Relaxed structures from a DFT study of these cases:
- Hf in place of one Al atom in the top plane of the Al/Co-terminated CoAl(110) surface
- Hf in place of one Al atom 2.1 Å below the Al/Co-terminated CoAl(110) surface
- Hf in place of one Al atom 4.1 Å below the Al/Co-terminated CoAl(110) surface

They can include metastable forms, forms that only their symmetry keeps from distorting, and reference structures, such as a clean host or a free molecule. Many lattices were held, and may come from another functional. Learned potentials proposed many of the starting structures, and made any amorphous part.

A slab (35 Al, 36 Co and 1 Hf atoms), relaxed in rev-vdW-DF2 with the first 24 atoms held:
72
Lattice="8.509 0 0 -2.8363 8.0223 0 0 0 23.5" pbc="T T F"
Al 0 0 5.5
Co 6.145 0.669 5.5
Al 3.782 1.337 5.5
Co 1.418 2.006 5.5
Al -0.945 2.674 5.5
Co 5.2 3.343 5.5
Al 2.836 4.011 5.5
Co 0.473 4.68 5.5
Al -1.891 5.348 5.5
Co 4.255 6.017 5.5
Al 1.891 6.685 5.5
Co -0.473 7.354 5.5
Co 4.255 0 7.506
Al 1.891 0.669 7.506
Co -0.473 1.337 7.506
Al 5.673 2.006 7.506
Co 3.309 2.674 7.506
Al 0.945 3.343 7.506
Co -1.418 4.011 7.506
Al 4.727 4.68 7.506
Co 2.364 5.348 7.506
Al 0 6.017 7.506
Co -2.364 6.685 7.506
Al 3.782 7.354 7.506
Al -0.001 0.002 9.504
Co 6.144 0.671 9.515
Al 3.782 1.337 9.507
Co 1.418 2.006 9.514
Al -0.946 2.674 9.507
Co 5.201 3.34 9.515
Al 2.837 4.009 9.504
Co 0.473 4.679 9.512
Al -1.89 5.345 9.504
Co 4.254 6.017 9.507
Al 1.89 6.688 9.503
Co -0.473 7.355 9.512
Co 4.258 0.004 11.514
Al 1.894 0.671 11.527
Co 8.033 1.338 11.513
Al 5.673 2.006 11.544
Co 3.313 2.673 11.513
Al 0.942 3.341 11.527
Co 7.087 4.007 11.514
Al 4.727 4.681 11.519
Co 2.364 5.348 11.496
Al 0 6.017 11.523
Co -2.364 6.686 11.496
Al 3.782 7.353 11.519
Co 6.15 0.661 13.545
Co 1.418 2.006 13.514
Co 5.196 3.35 13.545
Al 2.826 4.024 13.507
Co 0.463 4.674 13.509
Al -1.894 5.367 13.509
Co 4.254 6.017 13.504
Al 1.894 6.667 13.509
Co -0.463 7.359 13.509
Al -2.826 8.01 13.507
Al 3.786 1.342 13.55
Al 7.56 2.669 13.55
Co -0.424 1.264 15.443
Co 3.261 2.747 15.443
Co 7.064 4.082 15.436
Co 2.34 5.331 15.443
Co -2.34 6.703 15.443
Co 1.445 7.951 15.436
Al 1.949 0.67 15.667
Al 0.888 3.341 15.667
Al 4.705 4.739 15.695
Al 0 6.016 15.676
Al 3.804 7.295 15.695
Hf 5.673 2.006 15.799

A slab (35 Al, 36 Co and 1 Hf atoms), relaxed in rev-vdW-DF2 with the first 24 atoms held:
72
Lattice="8.509 0 0 -2.8363 8.0223 0 0 0 23.5" pbc="T T F"
Al 0 0 5.5
Co 6.145 0.669 5.5
Al 3.782 1.337 5.5
Co 1.418 2.006 5.5
Al -0.945 2.674 5.5
Co 5.2 3.343 5.5
Al 2.836 4.011 5.5
Co 0.473 4.68 5.5
Al -1.891 5.348 5.5
Co 4.255 6.017 5.5
Al 1.891 6.685 5.5
Co -0.473 7.354 5.5
Co 4.255 0 7.506
Al 1.891 0.669 7.506
Co -0.473 1.337 7.506
Al 5.673 2.006 7.506
Co 3.309 2.674 7.506
Al 0.945 3.343 7.506
Co -1.418 4.011 7.506
Al 4.727 4.68 7.506
Co 2.364 5.348 7.506
Al 0 6.017 7.506
Co -2.364 6.685 7.506
Al 3.782 7.354 7.506
Al 0 0 9.506
Co 6.147 0.669 9.513
Al 3.784 1.331 9.497
Co 1.419 2.004 9.513
Al -0.945 2.675 9.508
Co 5.201 3.341 9.513
Al 2.836 4.011 9.509
Co 0.471 4.682 9.513
Al -1.891 5.347 9.508
Co 4.254 6.019 9.513
Al 1.888 6.691 9.497
Co -0.474 7.353 9.513
Co 4.254 0 11.511
Al 1.894 0.665 11.53
Co -0.472 1.334 11.512
Al 5.677 2.002 11.532
Co 3.32 2.648 11.49
Al 0.937 3.339 11.525
Co -1.418 4.011 11.519
Al 4.736 4.683 11.526
Co 2.353 5.374 11.49
Al -0.004 6.02 11.532
Co -2.364 6.689 11.512
Al 3.778 7.358 11.53
Al 0 0 13.538
Co 6.158 0.674 13.521
Co 1.398 1.956 13.537
Al -0.921 2.667 13.546
Co 5.258 3.321 13.539
Co 0.414 4.701 13.538
Al 6.594 5.356 13.546
Co 4.275 6.067 13.537
Co -0.485 7.349 13.521
Al 3.795 1.308 13.563
Hf 2.836 4.011 13.635
Al 1.877 6.715 13.563
Co 4.255 0 15.495
Co -0.458 1.335 15.465
Co -1.418 4.011 15.466
Co 6.131 6.688 15.465
Co 3.34 2.601 15.582
Co 2.333 5.422 15.582
Al 1.883 0.64 15.699
Al 5.705 1.991 15.697
Al 0.933 3.339 15.748
Al 4.74 4.684 15.748
Al -0.032 6.032 15.697
Al 3.79 7.383 15.7

A slab (35 Al, 36 Co and 1 Hf atoms), relaxed in rev-vdW-DF2 with the first 24 atoms held:
72
Lattice="8.509 0 0 -2.8363 8.0223 0 0 0 23.5" pbc="T T F"
Al 0 0 5.5
Co 6.145 0.669 5.5
Al 3.782 1.337 5.5
Co 1.418 2.006 5.5
Al -0.945 2.674 5.5
Co 5.2 3.343 5.5
Al 2.836 4.011 5.5
Co 0.473 4.68 5.5
Al -1.891 5.348 5.5
Co 4.255 6.017 5.5
Al 1.891 6.685 5.5
Co -0.473 7.354 5.5
Co 4.255 0 7.506
Al 1.891 0.669 7.506
Co -0.473 1.337 7.506
Al 5.673 2.006 7.506
Co 3.309 2.674 7.506
Al 0.945 3.343 7.506
Co -1.418 4.011 7.506
Al 4.727 4.68 7.506
Co 2.364 5.348 7.506
Al 0 6.017 7.506
Co -2.364 6.685 7.506
Al 3.782 7.354 7.506
Al 8.502 0.003 9.515
Co 6.147 0.673 9.521
Al 3.783 1.342 9.514
Co 1.418 2.006 9.519
Al 7.563 2.669 9.514
Co 5.199 3.338 9.521
Al 2.843 4.008 9.515
Co 0.484 4.652 9.492
Al 6.6 5.341 9.499
Co 4.255 6.017 9.525
Al 1.909 6.692 9.499
Co -0.484 7.382 9.492
Co 4.278 0.048 11.541
Co 8.027 1.333 11.535
Al 5.673 2.006 11.549
Co 3.319 2.678 11.535
Co 7.069 3.963 11.541
Co 2.419 5.329 11.541
Co 6.091 6.705 11.541
Al 1.877 0.702 11.561
Al 0.96 3.309 11.561
Al 4.746 4.672 11.55
Hf 0.001 6.017 11.574
Al 3.764 7.362 11.55
Co 6.144 0.675 13.545
Co 5.202 3.337 13.545
Co 4.255 6.017 13.542
Al 8.498 0.006 13.576
Al 3.783 1.347 13.576
Co 1.419 2.006 13.566
Al 7.563 2.665 13.577
Al 2.849 4.006 13.576
Co 0.488 4.644 13.617
Al 6.597 5.34 13.606
Al 1.913 6.694 13.606
Co -0.487 7.39 13.617
Co 4.247 0.011 15.504
Co 8.035 1.336 15.496
Co 3.312 2.676 15.496
Co -1.408 4.001 15.504
Co 2.369 5.336 15.504
Co -2.367 6.698 15.504
Al 5.674 2.006 15.699
Al 4.734 4.679 15.697
Al 0.001 6.018 15.735
Al 3.777 7.356 15.697
Al 1.885 0.688 15.751
Al 0.954 3.323 15.751
